Relaxed structures: I4/mcm Mo5Si3(100) on I4/mcm Mo5Ge3(100)

1 cell of Mo5Si3(100) on 1 of Mo5Ge3(100), with [001] along [001]; the film is strained by +2.1% and +1.2% in the plane and −0.9% along its normal. The learned potential PET-MAD placed the film on the substrate, for up to three pairs of terminations. DFT then relaxed up to 6 Å on each side of the interface, with the rest of the substrate held and the rest of the film rigid, and the same atoms of each slab alone.

The interface (18 Ge, 60 Mo and 18 Si atoms), relaxed in r2SCAN+rVV10:
96
Lattice="4.953 0 0 0 9.8316 0 0 0 43.2" pbc="T T F"
Mo 2.479 4.233 7.26
Mo 0.002 5.597 7.259
Ge 0.006 3.061 7.758
Ge 2.48 6.77 7.757
Mo 2.477 2.28 8.882
Mo 0.001 7.553 8.88
Ge 1.24 0 9.336
Ge 3.717 0.003 9.336
Mo 1.242 4.918 9.539
Mo 3.717 4.919 9.539
Mo 0 2.252 10.261
Mo 2.478 7.584 10.261
Ge 2.478 3.252 11.219
Ge 0.004 6.584 11.22
Mo 2.474 0.705 11.74
Mo 0.003 9.127 11.736
Mo 0 4.154 12.196
Mo 2.48 5.678 12.197
Ge 0 1.651 12.79
Ge 2.477 8.18 12.79
Mo 2.477 2.657 13.681
Mo 0 7.174 13.681
Mo 1.238 0 14.441
Mo 3.715 0 14.441
Ge 1.238 4.916 14.441
Ge 3.715 4.916 14.441
Mo 0 2.657 15.202
Mo 2.477 7.174 15.202
Ge 2.477 1.651 16.093
Ge 0 8.18 16.093
Mo 2.476 4.165 16.702
Mo 0 5.666 16.702
Mo 0 0.766 17.074
Mo 2.477 9.065 17.074
Ge 0 3.261 17.714
Ge 2.476 6.57 17.714
Mo 2.476 2.259 18.588
Mo 0 7.572 18.588
Ge 1.238 -0.001 19.331
Ge 3.714 0 19.331
Mo 1.238 4.915 19.354
Mo 3.714 4.915 19.354
Mo 0 2.242 20.126
Mo 2.476 7.588 20.126
Ge 2.476 3.262 20.989
Ge 0 6.568 20.989
Mo 2.476 0.736 21.577
Mo 4.952 9.094 21.577
Mo 4.952 4.14 22.03
Mo 2.476 5.69 22.03
Si 4.952 1.637 22.576
Si 2.476 8.193 22.576
Mo 2.476 2.703 23.475
Mo 4.952 7.127 23.475
Mo 1.238 -0.001 24.165
Mo 3.714 -0.001 24.165
Si 1.238 4.915 24.163
Si 3.714 4.915 24.163
Mo 4.952 2.712 24.886
Mo 2.476 7.118 24.886
Si 2.476 1.628 25.761
Si 4.952 8.201 25.761
Mo 2.476 4.165 26.308
Mo 4.952 5.664 26.308
Mo 4.952 0.767 26.782
Mo 2.476 9.062 26.782
Si 4.952 3.271 27.338
Si 2.477 6.558 27.337
Mo 2.475 2.2 28.19
Mo 0 7.63 28.189
Si 3.714 0 28.916
Mo 1.238 4.915 28.916
Mo 3.714 4.914 28.917
Si 1.237 9.83 28.917
Mo 0.001 2.202 29.644
Mo 2.475 7.628 29.642
Si 2.478 3.247 30.51
Si 4.95 6.582 30.511
Mo 2.478 0.772 31.042
Mo 4.952 9.059 31.042
Mo 0.002 4.22 31.582
Mo 2.473 5.61 31.58
Si 0.003 1.665 32.032
Si 2.476 8.168 32.032
Mo 2.476 2.735 32.992
Mo 4.95 7.103 32.991
Mo 1.239 0.002 33.63
Mo 3.714 0.002 33.63
Si 1.235 4.917 33.871
Si 3.711 4.917 33.867
Mo 0.003 2.641 34.327
Mo 2.478 7.196 34.326
Si 2.481 1.732 35.338
Si 0.003 8.108 35.334
Mo 4.951 0.699 35.952
Mo 2.475 9.141 35.953

The strained slab of I4/mcm Mo5Si3(100) alone (30 Mo and 18 Si atoms), relaxed in r2SCAN+rVV10:
48
Lattice="4.953 0 0 0 9.8316 0 0 0 28" pbc="T T F"
Mo 2.473 0.768 7.005
Mo 4.949 9.056 7.005
Si 4.95 1.736 7.527
Si 2.473 8.089 7.526
Mo 2.474 2.644 8.62
Mo 4.95 7.182 8.62
Si 1.236 4.913 9.038
Si 3.712 4.912 9.038
Mo 1.236 9.828 9.267
Mo 3.712 9.828 9.267
Mo 4.95 2.716 9.937
Mo 2.474 7.109 9.937
Si 2.474 1.631 10.877
Si 4.95 8.194 10.877
Mo 2.474 4.19 11.344
Mo 4.95 5.634 11.344
Mo 4.95 0.788 11.875
Mo 2.474 9.036 11.875
Si 4.95 3.28 12.405
Si 2.475 6.544 12.404
Mo 2.473 2.197 13.274
Mo 4.951 7.627 13.273
Mo 1.236 4.913 14
Mo 3.712 4.911 14.001
Si 1.235 9.828 14.001
Si 3.712 9.829 14
Mo 4.952 2.199 14.728
Mo 2.473 7.625 14.726
Si 2.476 3.244 15.594
Si 4.948 6.58 15.595
Mo 2.476 0.769 16.126
Mo 4.95 9.056 16.126
Mo 0 4.217 16.667
Mo 2.471 5.607 16.665
Si 0.001 1.663 17.116
Si 2.474 8.165 17.116
Mo 2.474 2.732 18.076
Mo 4.948 7.1 18.075
Mo 1.237 -0.001 18.714
Mo 3.712 0 18.714
Si 1.233 4.915 18.955
Si 3.709 4.915 18.951
Mo 0.001 2.638 19.411
Mo 2.476 7.193 19.41
Si 2.479 1.729 20.422
Si 0.001 8.105 20.419
Mo 4.949 0.696 21.036
Mo 2.473 9.139 21.037
